Relaxed structures from a DFT study of Au substituting for Si at the Σ7 (321)[-111] symmetric tilt grain boundary in diamond-cubic Si

They can include metastable forms and reference structures, such as a clean host or a free molecule. Learned potentials proposed many of the starting structures, and made any amorphous part.

A periodic cell (AuSi251, net moment 1 μB), relaxed in r2SCAN:
252
Lattice="12.5729 -5.8805 0 3.1432 11.7609 0 0 0 30.6674" pbc="T T T"
Si 6.671 -1.77 0.16
Si 3.529 4.109 0.16
Si 12.959 4.11 0.16
Si 5.873 0.255 0.957
Si 2.73 6.134 0.956
Si 12.159 6.135 0.956
Si 3.551 0.428 1.093
Si 12.981 0.43 1.094
Si 9.837 6.31 1.092
Si 13.006 -3.33 1.238
Si 9.863 2.548 1.236
Si 6.719 8.426 1.232
Si 2.769 2.525 1.688
Si 12.199 2.527 1.689
Si 9.054 8.406 1.688
Si 9.786 -1.373 2.043
Si 6.643 4.505 2.042
Si 3.499 10.386 2.04
Si 12.117 -1.378 2.213
Si 8.975 4.501 2.211
Si 5.831 10.377 2.207
Si 12.247 -5.077 2.731
Si 9.105 0.805 2.736
Si 5.963 6.683 2.734
Si 6.78 0.821 2.992
Si 3.637 6.701 2.991
Si 13.066 6.702 2.991
Si 9.038 -2.966 3.618
Si 5.896 2.914 3.619
Si 2.752 8.795 3.616
Si 6.691 -2.935 3.811
Si 3.549 2.945 3.81
Si 12.978 2.948 3.813
Si 3.55 -0.893 4.366
Si 12.98 -0.887 4.373
Si 5.92 -0.828 4.443
Si 9.837 4.994 4.372
Si 2.777 5.053 4.441
Si 12.207 5.055 4.444
Si 0.427 1.221 4.99
Si 9.858 1.221 4.999
Si 6.715 7.1 4.998
Si 2.766 1.196 5.145
Si 12.197 1.204 5.156
Si 9.054 7.084 5.156
Si 12.212 -2.579 5.803
Si 9.852 -2.534 5.785
Si 6.709 3.346 5.787
Si 9.07 3.304 5.805
Si 3.567 9.228 5.782
Si 5.927 9.183 5.804
Si 9.063 -0.442 6.512
Si 5.92 5.439 6.513
Si 15.351 5.442 6.505
Si 6.705 -0.418 6.601
Si 3.561 5.461 6.599
Si 12.992 5.465 6.603
Si 9.059 -4.186 7.275
Si 3.558 1.628 7.313
Si 12.988 1.639 7.327
Si 5.912 1.691 7.272
Si 9.847 7.521 7.328
Si 2.772 7.572 7.265
Si 12.995 -2.157 7.988
Si 5.923 -2.118 8.026
Si 2.777 3.745 8.005
Si 9.853 3.728 7.99
Si 12.207 3.762 8.023
Si 6.712 9.607 7.99
Si 0.421 -0.045 8.713
Si 9.847 -0.048 8.723
Si 6.706 5.834 8.725
Si 2.784 -0.067 8.753
Si 12.207 -0.069 8.751
Si 9.067 5.816 8.755
Si 9.847 -3.761 9.446
Si 12.206 -3.835 9.432
Si 9.055 2.046 9.424
Si 6.7 2.117 9.441
Si 5.917 7.928 9.429
Si 3.558 7.996 9.431
Si 6.705 -1.683 10.207
Si 3.557 4.172 10.177
Si 5.906 4.188 10.246
Si 12.985 4.191 10.201
Si 2.764 10.073 10.227
Si 9.055 -1.687 10.254
Si 13.005 0.348 10.927
Si 3.588 0.352 10.932
Si 5.949 0.458 10.912
Si 9.868 6.237 10.932
Si 2.79 6.302 10.852
Si 12.227 6.335 10.901
Si 12.98 -3.439 11.61
Si 2.778 2.45 11.582
Si 9.828 2.451 11.594
Si 12.19 2.452 11.579
Si 6.694 8.335 11.602
Si 9.064 8.339 11.585
Si 9.013 4.532 12.338
Si 5.865 10.415 12.336
Si 12.168 -1.353 12.353
Si 3.539 10.457 12.45
Si 9.842 -1.266 12.485
Si 6.689 4.609 12.476
Si 3.574 6.769 13.006
Si 6.746 0.924 13.098
Si 13.02 6.805 13.08
Si 12.238 -5.052 13.172
Si 9.113 0.863 13.189
Si 5.931 6.731 13.16
Si 13.159 2.885 13.649
Si 6.845 -2.988 13.683
Si 3.703 2.872 13.684
Si 2.87 8.785 13.985
Si 9.131 -2.9 14.053
Si 5.989 2.977 14.053
Si 5.888 -0.936 14.19
Si 2.763 4.932 14.173
Si 12.197 4.934 14.172
Si 9.922 4.227 14.448
Si 13.064 -1.66 14.475
Si 3.611 -1.647 14.458
Si 13.002 -3.981 15.177
Si 9.921 1.939 15.185
Si 6.715 7.807 15.155
Si 2.74 1.781 15.499
Si 12.26 1.827 15.512
Si 9.025 7.665 15.481
Si 3.508 -0.258 16.304
Si 13 -0.229 16.291
Si 9.816 5.635 16.268
Si 5.839 -0.426 16.436
Si 2.751 5.508 16.41
Si 12.15 5.497 16.402
Au 2.832 9.316 16.432
Si 8.985 -2.524 16.565
Si 5.854 3.34 16.562
Si 6.646 -2.519 17.018
Si 3.519 3.383 17.01
Si 12.984 3.464 17.056
Si 12.191 -4.552 17.392
Si 9.075 1.388 17.372
Si 5.973 7.257 17.376
Si 6.734 1.383 17.54
Si 9.862 -4.472 17.555
Si 3.663 7.28 17.561
Si 9.754 -0.789 18.068
Si 6.624 5.069 18.073
Si 3.364 10.904 18.223
Si 2.583 -0.839 18.336
Si 12.082 -0.817 18.318
Si 8.952 5.066 18.324
Si 9.833 2.975 18.949
Si 12.952 -2.926 18.954
Si 6.675 8.856 18.965
Si 2.729 2.95 19.132
Si 9.022 8.827 19.149
Si 12.192 2.96 19.152
Si 5.865 0.892 19.701
Si 2.749 6.796 19.699
Si 12.155 6.779 19.718
Si 3.485 0.831 19.77
Si 12.95 0.836 19.771
Si 9.786 6.717 19.786
Si 9 -1.206 20.332
Si 5.857 4.667 20.333
Si 6.659 -1.192 20.492
Si 3.515 4.687 20.489
Si 12.924 4.694 20.536
Si 15.264 4.687 20.456
Si 9.782 -3.291 21.146
Si 12.143 -3.334 21.131
Si 9.008 2.542 21.12
Si 6.64 2.581 21.137
Si 5.858 8.419 21.132
Si 3.497 8.461 21.173
Si 2.72 0.429 21.942
Si 12.157 0.433 21.933
Si 0.361 0.476 21.916
Si 9.796 0.451 21.85
Si 6.644 6.325 21.858
Si 9.001 6.303 21.945
Si 12.94 -1.678 22.613
Si 9.782 4.193 22.624
Si 6.654 10.078 22.614
Si 5.867 -1.631 22.664
Si 2.723 4.249 22.663
Si 12.133 4.25 22.695
Si 8.998 -3.718 23.333
Si 5.861 2.16 23.328
Si 2.711 8.033 23.349
Si 3.507 2.128 23.364
Si 12.93 2.127 23.371
Si 9.787 8.007 23.365
Si 6.646 0.072 24.093
Si 9.008 0.054 24.064
Si 3.498 5.946 24.103
Si 5.859 5.93 24.07
Si 15.287 5.943 24.107
Si 12.924 5.959 24.109
Si 12.152 -2.111 24.785
Si 9.793 -2.04 24.772
Si 6.646 3.836 24.776
Si 9.001 3.765 24.792
Si 5.865 9.649 24.784
Si 3.506 9.719 24.78
Si 2.724 1.689 25.545
Si 12.15 1.688 25.548
Si 9.008 7.57 25.544
Si 12.947 -4.176 25.614
Si 9.801 1.694 25.594
Si 6.658 7.575 25.591
Si 3.486 -0.452 26.243
Si 12.913 -0.452 26.247
Si 9.768 5.429 26.247
Si 5.845 -0.35 26.269
Si 2.698 5.526 26.277
Si 12.126 5.533 26.281
Si 6.647 -2.452 26.924
Si 9.017 -2.449 26.944
Si 3.502 3.425 26.929
Si 5.871 3.428 26.947
Si 12.932 3.429 26.926
Si 2.73 9.309 26.949
Si 9.836 -4.528 27.691
Si 6.693 1.348 27.687
Si 3.55 7.228 27.688
Si 12.162 -4.601 27.835
Si 9.018 1.275 27.822
Si 5.875 7.156 27.82
Si 2.692 -0.919 28.421
Si 12.12 -0.918 28.425
Si 8.977 4.963 28.424
Si 9.762 -0.85 28.515
Si 6.619 5.03 28.514
Si 3.477 10.911 28.516
Si 2.57 3.003 29.024
Si 12.002 3.006 29.022
Si 8.859 8.888 29.02
Si 12.861 -2.967 29.404
Si 9.719 2.911 29.396
Si 6.576 8.789 29.393
Si 3.517 0.949 29.519
Si 12.946 0.951 29.519
Si 9.803 6.832 29.518
Si 5.787 1.66 29.797
Si 2.644 7.54 29.797
Si 12.072 7.544 29.799
Si 8.98 -1.914 30.506
Si 5.838 3.964 30.505
Si 2.695 9.844 30.504

A periodic cell (AuSi251, net moment 0.3 μB), relaxed in r2SCAN:
252
Lattice="12.5729 -5.8805 0 3.1432 11.7609 0 0 0 30.6674" pbc="T T T"
Si 6.677 -1.776 0.16
Si 3.534 4.104 0.162
Si 12.964 4.101 0.164
Si 5.877 0.25 0.955
Si 2.734 6.129 0.957
Si 12.166 6.128 0.958
Si 3.555 0.422 1.093
Si 12.985 0.421 1.093
Si 9.844 6.303 1.093
Si 13.011 -3.343 1.243
Si 9.868 2.54 1.237
Si 6.722 8.418 1.231
Si 2.775 2.519 1.692
Si 12.204 2.516 1.694
Si 9.059 8.399 1.687
Si 9.79 -1.383 2.045
Si 6.648 4.496 2.042
Si 3.502 10.367 2.064
Si 12.123 -1.389 2.215
Si 8.98 4.493 2.212
Si 5.835 10.369 2.209
Si 12.253 -5.091 2.745
Si 9.111 0.795 2.741
Si 5.965 6.673 2.735
Si 6.783 0.81 2.995
Si 3.64 6.689 2.997
Si 13.07 6.689 2.997
Si 9.041 -2.977 3.62
Si 5.901 2.905 3.622
Si 2.757 8.774 3.655
Si 6.693 -2.945 3.813
Si 3.553 2.936 3.818
Si 12.981 2.93 3.821
Si 3.549 -0.91 4.372
Si 12.984 -0.903 4.379
Si 5.92 -0.839 4.446
Si 9.841 4.981 4.376
Si 2.781 5.045 4.452
Si 12.212 5.04 4.452
Si 0.432 1.196 5.012
Si 9.863 1.207 5.007
Si 6.715 7.082 4.999
Si 2.773 1.182 5.149
Si 12.205 1.188 5.171
Si 9.055 7.072 5.157
Si 12.213 -2.597 5.809
Si 9.853 -2.549 5.79
Si 6.715 3.334 5.793
Si 9.077 3.292 5.814
Si 3.565 9.189 5.843
Si 5.924 9.161 5.809
Si 9.06 -0.456 6.516
Si 5.923 5.425 6.521
Si 15.354 5.415 6.536
Si 6.701 -0.432 6.607
Si 3.564 5.445 6.616
Si 12.996 5.445 6.614
Si 9.057 -4.204 7.276
Si 3.565 1.605 7.318
Si 12.997 1.616 7.349
Si 5.923 1.681 7.283
Si 9.845 7.507 7.329
Si 2.781 7.531 7.369
Si 12.993 -2.183 7.996
Si 5.912 -2.136 8.028
Si 2.775 3.72 8.001
Si 9.864 3.718 8
Si 12.218 3.743 8.041
Si 6.699 9.574 7.995
Si 2.781 -0.097 8.745
Si 9.848 -0.057 8.725
Si 6.708 5.82 8.734
Si 0.421 -0.091 8.753
Si 12.205 -0.092 8.762
Si 9.07 5.804 8.761
Si 12.196 -3.865 9.433
Si 9.84 -3.776 9.444
Si 9.079 2.039 9.443
Si 6.718 2.115 9.452
Si 5.918 7.904 9.462
Si 3.559 7.911 9.594
Si 6.707 -1.684 10.196
Si 9.047 -1.697 10.24
Si 3.561 4.115 10.173
Si 13 4.18 10.222
Si 5.913 4.183 10.261
Si 2.775 10.031 10.305
Si 3.589 0.312 10.913
Si 12.991 0.318 10.946
Si 5.945 0.454 10.902
Si 9.868 6.233 10.936
Si 12.225 6.324 10.907
Si 2.771 6.151 11.024
Si 2.759 2.396 11.539
Si 12.963 -3.428 11.597
Si 12.248 2.445 11.619
Si 9.863 2.452 11.616
Si 6.729 8.346 11.609
Si 9.091 8.347 11.587
Si 12.114 -1.361 12.344
Si 9.015 4.535 12.348
Si 5.882 10.413 12.35
Si 9.798 -1.274 12.474
Si 6.674 4.657 12.49
Si 3.558 10.513 12.52
Si 6.723 0.946 13.081
Si 13.013 6.801 13.083
Si 12.225 -5.015 13.168
Si 9.083 0.863 13.176
Au 3.554 6.838 13.22
Si 5.98 6.803 13.186
Si 3.678 2.828 13.626
Si 6.858 -2.985 13.689
Si 13.217 2.874 13.709
Si 5.96 3.008 14.036
Si 2.573 4.824 14.007
Si 9.135 -2.903 14.062
Si 5.914 -0.926 14.182
Si 12.206 4.928 14.181
Si 2.922 8.988 14.205
Si 12.933 -1.728 14.487
Si 3.65 -1.639 14.459
Si 9.922 4.227 14.455
Si 12.973 -4.003 15.186
Si 9.873 1.931 15.164
Si 6.772 7.825 15.169
Si 2.722 1.789 15.471
Si 12.184 1.798 15.488
Si 9.065 7.675 15.503
Si 12.978 -0.233 16.245
Si 2.734 5.559 16.243
Si 3.541 -0.229 16.282
Si 9.851 5.639 16.28
Si 5.866 -0.409 16.425
Si 12.169 5.464 16.42
Si 5.844 3.362 16.54
Si 9.004 -2.524 16.567
Si 2.698 9.313 16.626
Si 3.5 3.441 16.925
Si 6.672 -2.498 17.027
Si 12.936 3.371 17.041
Si 12.197 -4.494 17.403
Si 9.067 1.397 17.369
Si 5.926 7.285 17.354
Si 6.731 1.408 17.53
Si 3.589 7.304 17.492
Si 9.869 -4.485 17.552
Si 6.603 5.104 18.049
Si 9.768 -0.778 18.056
Si 3.459 11 18.136
Si 2.646 -0.792 18.325
Si 12.1 -0.789 18.308
Si 8.932 5.079 18.315
Si 12.96 -2.884 18.946
Si 6.67 8.869 18.945
Si 9.806 2.985 18.955
Si 2.737 3.001 19.077
Si 9.019 8.834 19.142
Si 12.151 2.958 19.158
Si 3.509 0.884 19.74
Si 5.878 0.916 19.694
Si 2.736 6.788 19.668
Si 12.154 6.785 19.711
Si 12.94 0.852 19.774
Si 9.785 6.724 19.776
Si 9.005 -1.2 20.322
Si 5.856 4.682 20.318
Si 15.281 4.684 20.371
Si 6.661 -1.18 20.478
Si 3.515 4.704 20.47
Si 12.939 4.697 20.501
Si 9.786 -3.284 21.136
Si 12.148 -3.326 21.118
Si 8.998 2.549 21.124
Si 6.639 2.598 21.136
Si 5.862 8.433 21.114
Si 3.501 8.468 21.126
Si 9.793 0.456 21.846
Si 6.647 6.338 21.843
Si 12.153 0.431 21.933
Si 0.364 0.467 21.865
Si 2.725 0.455 21.91
Si 9.005 6.31 21.936
Si 12.941 -1.678 22.609
Si 9.795 4.201 22.612
Si 2.725 4.256 22.646
Si 6.657 10.098 22.589
Si 5.871 -1.622 22.652
Si 12.15 4.254 22.669
Si 9.003 -3.714 23.323
Si 5.858 2.167 23.323
Si 2.717 8.04 23.316
Si 3.505 2.137 23.355
Si 12.935 2.13 23.359
Si 9.791 8.015 23.354
Si 6.646 0.078 24.086
Si 9.009 0.056 24.06
Si 5.863 5.937 24.056
Si 15.295 5.942 24.072
Si 3.502 5.954 24.084
Si 12.932 5.959 24.092
Si 12.155 -2.112 24.78
Si 9.796 -2.039 24.767
Si 6.651 3.843 24.766
Si 9.01 3.77 24.781
Si 3.51 9.721 24.76
Si 5.87 9.66 24.764
Si 2.726 1.694 25.536
Si 12.157 1.69 25.54
Si 9.013 7.574 25.535
Si 12.949 -4.182 25.597
Si 9.806 1.696 25.587
Si 6.662 7.583 25.576
Si 12.918 -0.451 26.241
Si 3.488 -0.448 26.235
Si 9.774 5.432 26.238
Si 5.848 -0.348 26.264
Si 2.704 5.53 26.263
Si 12.134 5.533 26.269
Si 6.65 -2.451 26.919
Si 9.022 -2.451 26.94
Si 3.507 3.429 26.922
Si 5.877 3.431 26.939
Si 12.938 3.429 26.921
Si 2.737 9.31 26.938
Si 9.841 -4.531 27.685
Si 6.698 1.349 27.681
Si 3.555 7.228 27.68
Si 12.167 -4.608 27.825
Si 9.024 1.274 27.817
Si 5.881 7.158 27.808
Si 2.698 -0.919 28.416
Si 12.127 -0.922 28.42
Si 8.984 4.961 28.418
Si 9.768 -0.853 28.512
Si 6.625 5.031 28.508
Si 3.482 10.906 28.517
Si 2.578 3.003 29.02
Si 12.01 3.002 29.02
Si 8.866 8.883 29.017
Si 12.868 -2.975 29.398
Si 9.726 2.907 29.392
Si 6.583 8.787 29.387
Si 3.522 0.946 29.517
Si 12.952 0.945 29.518
Si 9.81 6.827 29.518
Si 5.793 1.657 29.794
Si 2.65 7.534 29.794
Si 12.08 7.537 29.798
Si 8.986 -1.92 30.505
Si 5.843 3.962 30.501
Si 2.701 9.834 30.514
